Relaxed structures from a DFT study of these cases:
- the reaction Sc(HCOO)2* + F* + HCOOH(g) → Sc(HCOO)3* + HF(g) at a top Sc atom (originally bonded to 5 F) on ScF3(100) at its fivefold site
- the reaction Sc(HCOO)3* → Sc vacancy + Sc(HCOO)3(g) at a top Sc atom (originally bonded to 5 F) on ScF3(100) at its fivefold site
- the reaction Sc* + 3 F* → Sc vacancy + ScF3(g) at a top Sc atom (originally bonded to 5 F) on ScF3(100) at its fivefold site
- the reaction Sc* + 3 F* + 3 HCOOH(g) → Sc vacancy + Sc(HCOO)3(g) + 3 HF(g) at a top Sc atom (originally bonded to 5 F) on ScF3(100) at its fivefold site
- the etch reaction ScF3(s) + 3 HCOOH(g) → Sc(HCOO)3(g) + 3 HF(g) of bulk ScF3 (Pm-3m)
- a top Sc atom (originally bonded to 5 F) carrying 2 HCOO (the surface has 2 F fewer) on ScF3(100) at its fivefold site
- a top Sc atom (originally bonded to 5 F) carrying 3 HCOO (the surface has 3 F fewer) on ScF3(100) at its fivefold site

They can include metastable forms and reference structures, such as a clean host or a free molecule. Learned potentials proposed many of the starting structures, and made any amorphous part.

A slab (C3F87H3O6Sc30), relaxed in r2SCAN+rVV10 with the first 35 atoms held:
129
Lattice="12.7155 0 0 0 12.7155 0 0 0 32.5" pbc="T T F"
F 8.837 1.39 6.002
F 1.21 3.934 6.002
F 6.298 6.477 6
F 11.379 9.02 6.001
F 3.749 11.561 6.002
Sc 8.912 1.263 7.825
Sc 1.282 3.806 7.824
Sc 6.368 6.349 7.822
Sc 11.455 8.892 7.823
Sc 3.825 11.435 7.824
F 10.866 0.598 7.906
F 0.639 1.844 7.917
F 3.237 3.141 7.907
F 5.725 4.387 7.915
F 8.323 5.684 7.906
F 10.812 6.931 7.918
F 0.694 8.227 7.903
F 3.183 9.474 7.919
F 5.78 10.771 7.904
F 8.268 12.017 7.918
F 4.487 0.663 8.087
F 6.963 1.904 8.101
F 9.573 3.205 8.089
F 12.049 4.447 8.099
F 1.943 5.748 8.091
F 4.419 6.989 8.096
F 7.029 8.292 8.088
F 9.506 9.533 8.1
F 12.117 10.835 8.087
F 1.877 12.076 8.102
Sc 0.005 0.001 8.293
Sc 5.091 2.544 8.293
Sc 10.177 5.087 8.293
Sc 2.548 7.63 8.292
Sc 7.634 10.173 8.293
F 8.892 1.154 10.025
F 1.254 3.688 9.967
F 6.462 6.192 9.953
F 11.555 8.765 9.974
F 3.889 11.357 10.031
F 12.704 0.242 10.188
F 5.123 2.647 10.21
F 10.099 5.21 10.215
F 2.418 7.748 10.201
F 7.543 10.41 10.193
F 7.029 8.267 11.819
F 12.18 10.809 11.817
F 9.549 3.19 11.937
Sc 1.266 3.794 11.916
Sc 6.368 6.367 11.895
F 4.458 6.997 11.903
Sc 11.47 8.905 11.94
F 9.564 9.576 11.874
Sc 8.912 1.269 12.001
F 3.154 3.135 12.001
F 1.921 5.692 11.998
Sc 3.837 11.433 12.039
F 1.916 12.133 12.034
F 4.521 0.637 12.081
F 10.804 0.564 12.083
F 12.081 4.474 12.084
F 10.805 6.996 12.138
F 7.007 1.931 12.243
F 5.735 4.476 12.171
F 3.163 9.52 12.18
Sc 7.659 10.152 12.209
Sc 0.006 12.697 12.19
F 0.591 1.911 12.254
Sc 5.079 2.557 12.263
Sc 10.167 5.082 12.268
F 8.261 5.73 12.278
Sc 2.555 7.608 12.251
F 0.627 8.212 12.284
F 5.745 10.755 12.277
F 8.249 12.081 12.317
F 11.418 9.394 13.942
F 9.186 1.451 14.047
F 1.309 3.837 14.011
F 6.249 6.625 13.966
F 3.679 11.527 14.033
F 7.849 9.604 14.108
F 4.777 2.774 14.182
F 10.194 4.707 14.245
F 2.725 7.365 14.181
F 12.599 12.565 14.204
F 10.617 7.147 14.806
F 8.374 11.91 15.397
F 6.871 1.849 15.617
F 5.835 10.72 15.614
F 0.586 8.154 15.816
Sc 11.404 8.738 15.815
Sc 8.667 1.111 15.933
Sc 1.231 3.776 15.917
Sc 6.348 6.408 15.867
F 4.412 0.66 16.007
F 8.311 5.916 15.976
F 3.184 9.493 15.986
F 0.545 1.856 16.132
F 5.824 4.524 16.117
Sc 10.331 5.588 16.085
Sc 7.677 10.119 16.063
Sc 3.96 11.379 16.106
F 12.087 4.516 16.24
F 1.883 5.605 16.213
Sc 0.118 12.529 16.174
Sc 5.042 2.544 16.254
F 4.507 6.945 16.327
Sc 2.528 7.612 16.285
F 9.585 9.458 16.332
F 12.115 10.652 16.31
F 1.966 12.025 16.328
F 3.042 3.146 16.407
F 6.976 8.23 16.453
O 10.661 0.498 16.651
O 9.275 2.993 16.681
F 11.049 7.173 17.143
O 7.993 0.503 17.832
C 9.23 3.601 17.792
C 11.025 0.48 17.881
O 7.554 11.03 17.898
F 4.402 11.335 17.904
F 5.49 2.52 18.046
O 9.725 4.737 17.953
F 2.282 7.687 18.103
O 12.19 0.164 18.188
C 7.468 12.199 18.353
H 8.731 3.112 18.642
H 10.296 0.743 18.656
H 6.905 12.338 19.284

A slab (C3F87H3O6Sc30), relaxed in r2SCAN+rVV10 with the first 35 atoms held:
129
Lattice="12.7155 0 0 0 12.7155 0 0 0 32.5" pbc="T T F"
F 8.837 1.39 6.002
F 1.21 3.934 6.002
F 6.298 6.477 6
F 11.379 9.02 6.001
F 3.749 11.561 6.002
Sc 8.912 1.263 7.825
Sc 1.282 3.806 7.824
Sc 6.368 6.349 7.822
Sc 11.455 8.892 7.823
Sc 3.825 11.435 7.824
F 10.866 0.598 7.906
F 0.639 1.844 7.917
F 3.237 3.141 7.907
F 5.725 4.387 7.915
F 8.323 5.684 7.906
F 10.812 6.931 7.918
F 0.694 8.227 7.903
F 3.183 9.474 7.919
F 5.78 10.771 7.904
F 8.268 12.017 7.918
F 4.487 0.663 8.087
F 6.963 1.904 8.101
F 9.573 3.205 8.089
F 12.049 4.447 8.099
F 1.943 5.748 8.091
F 4.419 6.989 8.096
F 7.029 8.292 8.088
F 9.506 9.533 8.1
F 12.117 10.835 8.087
F 1.877 12.076 8.102
Sc 0.005 0.001 8.293
Sc 5.091 2.544 8.293
Sc 10.177 5.087 8.293
Sc 2.548 7.63 8.292
Sc 7.634 10.173 8.293
F 1.305 3.707 9.969
F 6.44 6.307 9.978
F 11.522 8.812 9.962
F 3.946 11.333 9.976
F 8.974 1.253 10.074
F 12.608 0.181 10.197
F 5.028 2.514 10.196
F 10.099 5.151 10.214
F 2.467 7.774 10.207
F 7.5 10.245 10.212
Sc 1.282 3.822 11.921
F 5.708 4.429 11.903
Sc 11.448 8.905 11.911
Sc 3.829 11.451 11.921
F 1.927 12.117 11.851
F 12.094 4.461 12.023
F 1.927 5.736 12.013
Sc 6.363 6.348 11.952
F 4.456 7.045 12.022
F 9.534 9.545 12.002
F 12.111 10.815 11.99
F 8.242 12.074 12.025
F 4.498 0.629 12.093
Sc 8.914 1.258 12.089
F 3.169 3.161 12.058
F 10.815 7.013 12.106
F 7.027 8.262 12.074
Sc 0.027 0.003 12.216
F 0.641 1.924 12.236
F 6.997 1.938 12.174
Sc 5.094 2.56 12.227
F 9.564 3.182 12.218
F 8.277 5.732 12.216
F 0.626 8.27 12.199
F 3.158 9.57 12.191
F 10.842 0.614 12.265
Sc 10.184 5.093 12.278
Sc 2.549 7.644 12.264
Sc 7.634 10.182 12.27
F 5.702 10.779 12.301
F 6.144 5.988 13.947
F 1.351 3.934 14.008
F 11.35 9.02 13.995
F 3.601 11.63 13.994
F 8.847 1.118 14.128
F 4.847 2.696 14.188
F 10.41 5.199 14.219
F 2.554 7.593 14.223
F 7.879 10.462 14.231
F 0.32 12.467 14.16
F 6.794 8.269 14.803
F 10.873 0.642 15.615
F 6.984 1.96 15.639
Sc 6.412 6.527 15.836
Sc 1.342 3.857 15.922
Sc 11.411 8.934 15.905
Sc 3.779 11.524 15.891
F 0.727 1.946 16.046
F 9.687 3.175 15.982
F 8.293 5.809 15.955
F 5.602 10.685 16.008
Sc 12.683 0.047 16.147
F 0.58 8.351 16.116
Sc 7.436 9.711 16.089
Sc 8.936 1.334 16.178
Sc 5.201 2.638 16.193
F 1.957 5.712 16.244
F 4.51 7.102 16.189
F 9.467 9.411 16.236
F 3.113 9.676 16.158
F 4.493 0.644 16.259
F 12.216 4.449 16.336
F 5.769 4.596 16.268
Sc 10.2 5.105 16.326
F 10.894 7.071 16.272
Sc 2.556 7.69 16.348
F 11.999 10.809 16.313
F 3.191 3.208 16.406
F 1.941 12.136 16.418
O 8.05 12.12 16.635
F 7.019 7.992 17.148
C 7.766 11.742 17.822
O 8.059 2.261 17.983
O 12.22 0.348 18.099
O 10.001 0.68 18.073
O 5.83 2.481 18.12
O 7.446 10.56 18.06
F 10.013 5.078 18.156
F 2.473 7.757 18.183
C 11.077 0.471 18.647
C 7.019 2.606 18.56
H 7.803 12.472 18.637
H 7.115 3.057 19.56
H 11.069 0.375 19.744

A slab (C3F87H3O6Sc30), relaxed in r2SCAN+rVV10 with the first 35 atoms held:
129
Lattice="12.7155 0 0 0 12.7155 0 0 0 32.5" pbc="T T F"
F 8.837 1.39 6.002
F 1.21 3.934 6.002
F 6.298 6.477 6
F 11.379 9.02 6.001
F 3.749 11.561 6.002
Sc 8.912 1.263 7.825
Sc 1.282 3.806 7.824
Sc 6.368 6.349 7.822
Sc 11.455 8.892 7.823
Sc 3.825 11.435 7.824
F 10.866 0.598 7.906
F 0.639 1.844 7.917
F 3.237 3.141 7.907
F 5.725 4.387 7.915
F 8.323 5.684 7.906
F 10.812 6.931 7.918
F 0.694 8.227 7.903
F 3.183 9.474 7.919
F 5.78 10.771 7.904
F 8.268 12.017 7.918
F 4.487 0.663 8.087
F 6.963 1.904 8.101
F 9.573 3.205 8.089
F 12.049 4.447 8.099
F 1.943 5.748 8.091
F 4.419 6.989 8.096
F 7.029 8.292 8.088
F 9.506 9.533 8.1
F 12.117 10.835 8.087
F 1.877 12.076 8.102
Sc 0.005 0.001 8.293
Sc 5.091 2.544 8.293
Sc 10.177 5.087 8.293
Sc 2.548 7.63 8.292
Sc 7.634 10.173 8.293
F 8.92 1.148 10.037
F 1.277 3.674 9.972
F 6.445 6.193 9.961
F 11.552 8.767 9.975
F 3.87 11.335 9.982
F 12.652 0.278 10.184
F 5.104 2.661 10.211
F 10.101 5.204 10.215
F 2.431 7.775 10.201
F 7.584 10.36 10.202
F 12.186 10.812 11.804
F 9.569 3.181 11.943
Sc 1.27 3.797 11.918
Sc 6.36 6.361 11.904
F 4.448 7.002 11.925
F 7.02 8.255 11.882
Sc 11.451 8.911 11.942
F 9.555 9.582 11.873
F 1.923 12.141 11.902
F 4.529 0.623 12.023
Sc 8.924 1.26 12.015
F 1.926 5.698 11.965
Sc 3.834 11.431 11.957
F 3.16 3.133 12.071
F 12.085 4.475 12.083
F 10.79 6.998 12.132
F 5.719 10.738 12.121
F 10.817 0.55 12.159
F 7.019 1.935 12.216
F 5.712 4.467 12.203
Sc 2.54 7.613 12.244
F 3.153 9.532 12.209
Sc 0.022 12.694 12.177
F 0.603 1.915 12.274
Sc 5.09 2.543 12.264
Sc 10.166 5.081 12.27
F 8.251 5.707 12.263
F 0.617 8.213 12.269
Sc 7.649 10.15 12.259
F 8.235 12.086 12.329
F 11.42 9.42 13.938
F 1.312 3.913 14.011
F 6.242 6.58 13.976
F 3.57 11.622 13.972
F 9.176 1.481 14.065
F 7.951 9.619 14.138
F 4.873 2.599 14.212
F 10.174 4.725 14.25
F 2.669 7.372 14.181
F 0.089 12.508 14.19
F 10.697 7.141 14.8
F 5.918 10.883 14.809
F 8.297 11.997 15.443
F 6.973 1.892 15.832
Sc 11.325 8.799 15.823
Sc 4.226 11.299 15.834
Sc 1.265 3.795 15.911
Sc 6.342 6.418 15.879
F 0.559 8.207 15.873
F 3.343 9.487 15.907
Sc 8.792 1.138 15.984
F 8.318 5.955 16.016
F 0.706 1.83 16.072
F 5.846 4.509 16.134
Sc 10.345 5.612 16.09
Sc 7.468 10.245 16.075
F 4.57 0.546 16.179
F 12.111 4.517 16.236
F 9.496 9.5 16.235
Sc 0.357 12.471 16.153
Sc 5.095 2.532 16.305
F 3.1 3.162 16.331
F 1.886 5.631 16.287
F 4.474 6.905 16.305
Sc 2.506 7.643 16.272
F 12.182 10.681 16.309
F 6.882 8.287 16.363
F 2.209 11.927 16.382
O 10.853 0.555 16.592
O 9.403 3.046 16.704
F 5.624 10.705 17.139
F 10.986 7.23 17.154
C 11.256 0.602 17.803
C 9.345 3.636 17.826
O 8.331 0.496 17.929
O 9.79 4.79 17.996
O 8.052 10.986 17.969
O 12.407 0.227 18.113
F 5.338 2.565 18.131
F 2.362 7.867 18.09
C 8.148 12.103 18.512
H 10.58 0.976 18.58
H 8.882 3.112 18.675
H 8.084 12.135 19.61

A slab (C3F87H3O6Sc30), relaxed in r2SCAN+rVV10 with the first 35 atoms held:
129
Lattice="12.7155 0 0 0 12.7155 0 0 0 32.5" pbc="T T F"
F 8.837 1.39 6.002
F 1.21 3.934 6.002
F 6.298 6.477 6
F 11.379 9.02 6.001
F 3.749 11.561 6.002
Sc 8.912 1.263 7.825
Sc 1.282 3.806 7.824
Sc 6.368 6.349 7.822
Sc 11.455 8.892 7.823
Sc 3.825 11.435 7.824
F 10.866 0.598 7.906
F 0.639 1.844 7.917
F 3.237 3.141 7.907
F 5.725 4.387 7.915
F 8.323 5.684 7.906
F 10.812 6.931 7.918
F 0.694 8.227 7.903
F 3.183 9.474 7.919
F 5.78 10.771 7.904
F 8.268 12.017 7.918
F 4.487 0.663 8.087
F 6.963 1.904 8.101
F 9.573 3.205 8.089
F 12.049 4.447 8.099
F 1.943 5.748 8.091
F 4.419 6.989 8.096
F 7.029 8.292 8.088
F 9.506 9.533 8.1
F 12.117 10.835 8.087
F 1.877 12.076 8.102
Sc 0.005 0.001 8.293
Sc 5.091 2.544 8.293
Sc 10.177 5.087 8.293
Sc 2.548 7.63 8.292
Sc 7.634 10.173 8.293
F 8.99 1.135 10.025
F 1.335 3.675 9.979
F 6.431 6.208 9.977
F 11.55 8.734 9.961
F 3.878 11.339 9.979
F 12.575 0.217 10.191
F 5.045 2.703 10.207
F 10.035 5.266 10.202
F 2.464 7.768 10.205
F 7.586 10.343 10.204
F 12.069 4.495 11.831
Sc 1.265 3.81 11.947
Sc 6.376 6.353 11.925
F 7.047 8.252 11.934
Sc 11.453 8.889 11.905
F 9.567 9.587 11.867
F 12.144 10.792 11.898
F 1.909 12.124 11.88
F 4.517 0.632 12.011
Sc 8.91 1.264 11.999
F 7.017 1.954 11.965
F 9.603 3.166 11.997
F 1.978 5.701 11.996
F 4.476 7.031 11.991
Sc 3.831 11.44 11.952
F 3.158 3.1 12.147
F 5.726 10.756 12.121
F 8.254 5.668 12.241
F 10.777 7.015 12.239
F 0.623 8.218 12.227
F 3.153 9.549 12.199
Sc 0.013 12.7 12.185
F 10.805 0.568 12.278
F 0.608 1.9 12.254
Sc 5.099 2.544 12.251
F 5.68 4.479 12.252
Sc 10.192 5.075 12.252
Sc 2.557 7.62 12.257
Sc 7.653 10.156 12.26
F 8.234 12.089 12.303
F 0.897 4.051 13.942
F 6.339 6.575 14.004
F 11.37 9.138 13.976
F 3.581 11.659 13.976
F 8.894 1.509 14.068
F 5.415 2.342 14.206
F 10.3 4.957 14.223
F 2.644 7.512 14.21
F 8.051 9.736 14.155
F 0.116 12.364 14.165
F 3.25 3.548 14.817
F 5.863 10.708 14.813
F 8.164 12.113 15.5
F 0.968 1.765 15.716
Sc 1.463 3.794 15.819
Sc 4.24 11.355 15.837
Sc 6.401 6.401 15.906
Sc 11.417 8.939 15.881
Sc 8.851 1.221 16.031
F 5.659 4.527 16.048
F 0.618 8.353 16.043
F 3.431 9.532 16.007
F 4.421 0.684 16.101
Sc 4.624 2.718 16.058
F 10.899 7.026 16.116
Sc 7.481 10.287 16.081
Sc 0.44 12.571 16.107
F 1.937 5.694 16.221
F 8.264 5.729 16.165
F 9.51 3.118 16.326
F 12.229 4.227 16.326
Sc 10.29 5.027 16.337
F 4.545 6.965 16.336
Sc 2.579 7.665 16.321
F 6.96 8.3 16.345
F 9.579 9.555 16.253
O 10.982 0.809 16.415
F 12.169 10.795 16.365
F 2.235 11.89 16.419
O 6.971 1.981 16.626
F 2.88 3.076 17.12
F 5.721 10.977 17.145
C 11.434 1.113 17.576
C 6.605 2.273 17.82
O 8.791 0.362 17.967
O 12.525 0.645 17.968
O 8.177 10.916 17.981
O 5.447 2.656 18.054
F 2.447 7.848 18.144
H 10.873 1.799 18.218
F 10.213 5.121 18.174
C 8.563 11.965 18.528
H 7.331 2.182 18.635
H 8.73 11.928 19.615

A slab (C3F87H3O6Sc30), relaxed in r2SCAN+rVV10 with the first 35 atoms held:
129
Lattice="12.7155 0 0 0 12.7155 0 0 0 32.5" pbc="T T F"
F 8.837 1.39 6.002
F 1.21 3.934 6.002
F 6.298 6.477 6
F 11.379 9.02 6.001
F 3.749 11.561 6.002
Sc 8.912 1.263 7.825
Sc 1.282 3.806 7.824
Sc 6.368 6.349 7.822
Sc 11.455 8.892 7.823
Sc 3.825 11.435 7.824
F 10.866 0.598 7.906
F 0.639 1.844 7.917
F 3.237 3.141 7.907
F 5.725 4.387 7.915
F 8.323 5.684 7.906
F 10.812 6.931 7.918
F 0.694 8.227 7.903
F 3.183 9.474 7.919
F 5.78 10.771 7.904
F 8.268 12.017 7.918
F 4.487 0.663 8.087
F 6.963 1.904 8.101
F 9.573 3.205 8.089
F 12.049 4.447 8.099
F 1.943 5.748 8.091
F 4.419 6.989 8.096
F 7.029 8.292 8.088
F 9.506 9.533 8.1
F 12.117 10.835 8.087
F 1.877 12.076 8.102
Sc 0.005 0.001 8.293
Sc 5.091 2.544 8.293
Sc 10.177 5.087 8.293
Sc 2.548 7.63 8.292
Sc 7.634 10.173 8.293
F 8.925 1.149 10.01
F 1.332 3.687 9.978
F 6.421 6.197 9.974
F 11.493 8.775 9.979
F 3.836 11.346 9.983
F 12.686 0.125 10.209
F 5.054 2.717 10.207
F 10.019 5.256 10.202
F 2.481 7.772 10.208
F 7.732 10.347 10.193
F 12.065 4.51 11.812
Sc 1.255 3.811 11.947
Sc 6.381 6.35 11.921
F 7.116 8.229 11.878
Sc 11.463 8.883 11.929
F 5.735 10.687 11.91
F 4.501 0.638 11.991
Sc 8.9 1.26 11.986
F 7.007 1.966 11.992
F 9.599 3.159 12.018
F 2 5.695 12.004
F 4.496 7.069 12.004
F 12.179 10.767 11.979
Sc 3.842 11.434 11.955
F 10.784 0.554 12.078
F 3.145 3.095 12.139
F 9.573 9.597 12.091
F 1.938 12.136 12.055
F 0.593 1.905 12.241
Sc 5.086 2.547 12.248
F 8.244 5.641 12.246
F 10.754 7.015 12.219
F 0.617 8.177 12.205
F 3.114 9.564 12.232
Sc 7.634 10.157 12.209
F 5.657 4.492 12.27
Sc 10.188 5.068 12.252
Sc 2.563 7.619 12.263
F 8.197 12.088 12.308
Sc 0 12.701 12.252
F 0.851 4.054 13.935
F 6.374 6.634 13.997
F 11.422 9.046 14.012
F 4.322 11.454 13.953
F 8.936 1.445 14.065
F 5.371 2.351 14.207
F 10.3 4.981 14.226
F 2.63 7.507 14.215
F 7.463 9.861 14.181
F 12.341 12.586 14.203
F 3.203 3.57 14.796
F 1.982 11.891 14.765
F 8.239 12.038 15.529
F 0.977 1.771 15.729
Sc 1.421 3.785 15.813
Sc 3.687 11.505 15.828
Sc 6.401 6.407 15.894
Sc 11.447 8.915 15.912
Sc 8.89 1.186 16.03
Sc 4.569 2.758 16.043
F 5.626 4.56 16.007
F 3.203 9.578 16.016
Sc 0.525 12.524 16.038
F 4.202 0.763 16.077
F 0.591 8.264 16.116
F 1.917 5.686 16.209
F 8.245 5.703 16.15
F 10.84 7.035 16.17
F 9.556 9.578 16.215
Sc 7.564 10.243 16.165
F 9.505 3.098 16.303
F 12.202 4.246 16.336
Sc 10.268 5.011 16.344
F 4.561 7.034 16.293
Sc 2.566 7.634 16.335
F 12.21 10.747 16.33
F 5.647 10.912 16.308
F 7.023 8.272 16.432
O 10.93 0.747 16.496
O 6.982 1.948 16.582
F 2.866 3.153 17.126
F 2.178 11.968 17.139
C 11.446 1.008 17.641
C 6.639 2.332 17.753
O 12.569 0.573 17.947
O 8.705 0.353 18.019
O 5.478 2.703 17.997
O 7.92 10.968 18.066
F 10.151 5.1 18.18
F 2.518 7.767 18.166
H 10.89 1.634 18.35
H 7.388 2.336 18.554
C 8.348 12.021 18.606
H 8.411 12.015 19.704
